Relaxed structures: Ru3PtAl4

Biaxial strain was applied to Ru3PtAl4 in the (0001) plane. Positive strain is tensile. Indices refer to the conventional cell of the ordered crystal (R-3m). On the cubic axes of the simpler crystal in which Ru and Pt aren't told apart, (0001) is of the type {111}. The atoms and the rest of the lattice relaxed, so that the only stress is the imposed one.

Ru3PtAl4 (R-3m), relaxed in PBEsol (VASP):
{"group": "R-3m", "cell": {"a": 4.22, "c": 20.695}, "sites": [["Al", "6c", 0, 0, 0.122], ["Al", "6c", 0, 0, 0.372], ["Pt", "3b", 0, 0, 0.5], ["Ru", "3a", 0, 0, 0], ["Ru", "6c", 0, 0, 0.2474]]}

Ru3PtAl4 (R-3m), -1.5% biaxial strain in the (0001) plane, relaxed in r2SCAN (VASP):
{"group": "R-3m", "cell": {"a": 4.164, "c": 20.973}, "sites": [["Al", "6c", 0, 0, 0.1217], ["Al", "6c", 0, 0, 0.3719], ["Pt", "3b", 0, 0, 0.5], ["Ru", "3a", 0, 0, 0], ["Ru", "6c", 0, 0, 0.2474]]}

Ru3PtAl4 (R-3m), -1.5% biaxial strain in the (0001) plane, relaxed in PBEsol (VASP):
{"group": "R-3m", "cell": {"a": 4.156, "c": 20.93}, "sites": [["Al", "6c", 0, 0, 0.1218], ["Al", "6c", 0, 0, 0.372], ["Pt", "3b", 0, 0, 0.5], ["Ru", "3a", 0, 0, 0], ["Ru", "6c", 0, 0, 0.2475]]}

Ru3PtAl4 (R-3m), -0.75% biaxial strain in the (0001) plane, relaxed in r2SCAN (VASP):
{"group": "R-3m", "cell": {"a": 4.196, "c": 20.852}, "sites": [["Al", "6c", 0, 0, 0.1218], ["Al", "6c", 0, 0, 0.3719], ["Pt", "3b", 0, 0, 0.5], ["Ru", "3a", 0, 0, 0], ["Ru", "6c", 0, 0, 0.2474]]}

Ru3PtAl4 (R-3m), -0.75% biaxial strain in the (0001) plane, relaxed in PBEsol (VASP):
{"group": "R-3m", "cell": {"a": 4.188, "c": 20.807}, "sites": [["Al", "6c", 0, 0, 0.1219], ["Al", "6c", 0, 0, 0.372], ["Pt", "3b", 0, 0, 0.5], ["Ru", "3a", 0, 0, 0], ["Ru", "6c", 0, 0, 0.2474]]}

Ru3PtAl4 (R-3m), +0.75% biaxial strain in the (0001) plane, relaxed in r2SCAN (VASP):
{"group": "R-3m", "cell": {"a": 4.259, "c": 20.637}, "sites": [["Al", "6c", 0, 0, 0.122], ["Al", "6c", 0, 0, 0.3719], ["Pt", "3b", 0, 0, 0.5], ["Ru", "3a", 0, 0, 0], ["Ru", "6c", 0, 0, 0.2473]]}

Ru3PtAl4 (R-3m), +0.75% biaxial strain in the (0001) plane, relaxed in PBEsol (VASP):
{"group": "R-3m", "cell": {"a": 4.251, "c": 20.591}, "sites": [["Al", "6c", 0, 0, 0.1221], ["Al", "6c", 0, 0, 0.372], ["Pt", "3b", 0, 0, 0.5], ["Ru", "3a", 0, 0, 0], ["Ru", "6c", 0, 0, 0.2474]]}

Ru3PtAl4 (R-3m), +1.5% biaxial strain in the (0001) plane, relaxed in r2SCAN (VASP):
{"group": "R-3m", "cell": {"a": 4.291, "c": 20.541}, "sites": [["Al", "6c", 0, 0, 0.1221], ["Al", "6c", 0, 0, 0.3719], ["Pt", "3b", 0, 0, 0.5], ["Ru", "3a", 0, 0, 0], ["Ru", "6c", 0, 0, 0.2473]]}

Ru3PtAl4 (R-3m), +1.5% biaxial strain in the (0001) plane, relaxed in PBEsol (VASP):
{"group": "R-3m", "cell": {"a": 4.283, "c": 20.497}, "sites": [["Al", "6c", 0, 0, 0.1222], ["Al", "6c", 0, 0, 0.372], ["Pt", "3b", 0, 0, 0.5], ["Ru", "3a", 0, 0, 0], ["Ru", "6c", 0, 0, 0.2473]]}

Ru3PtAl4 (R-3m), +1.5% biaxial strain in the (0001) plane, other dimensions held, relaxed in r2SCAN (VASP):
{"group": "R-3m", "cell": {"a": 4.291, "c": 20.74}, "sites": [["Al", "6c", 0, 0, 0.1219], ["Al", "6c", 0, 0, 0.3719], ["Pt", "3b", 0, 0, 0.5], ["Ru", "3a", 0, 0, 0], ["Ru", "6c", 0, 0, 0.2473]]}

Ru3PtAl4 (R-3m), +1.5% biaxial strain in the (0001) plane, other dimensions held, relaxed in PBEsol (VASP):
{"group": "R-3m", "cell": {"a": 4.283, "c": 20.695}, "sites": [["Al", "6c", 0, 0, 0.1221], ["Al", "6c", 0, 0, 0.372], ["Pt", "3b", 0, 0, 0.5], ["Ru", "3a", 0, 0, 0], ["Ru", "6c", 0, 0, 0.2473]]}
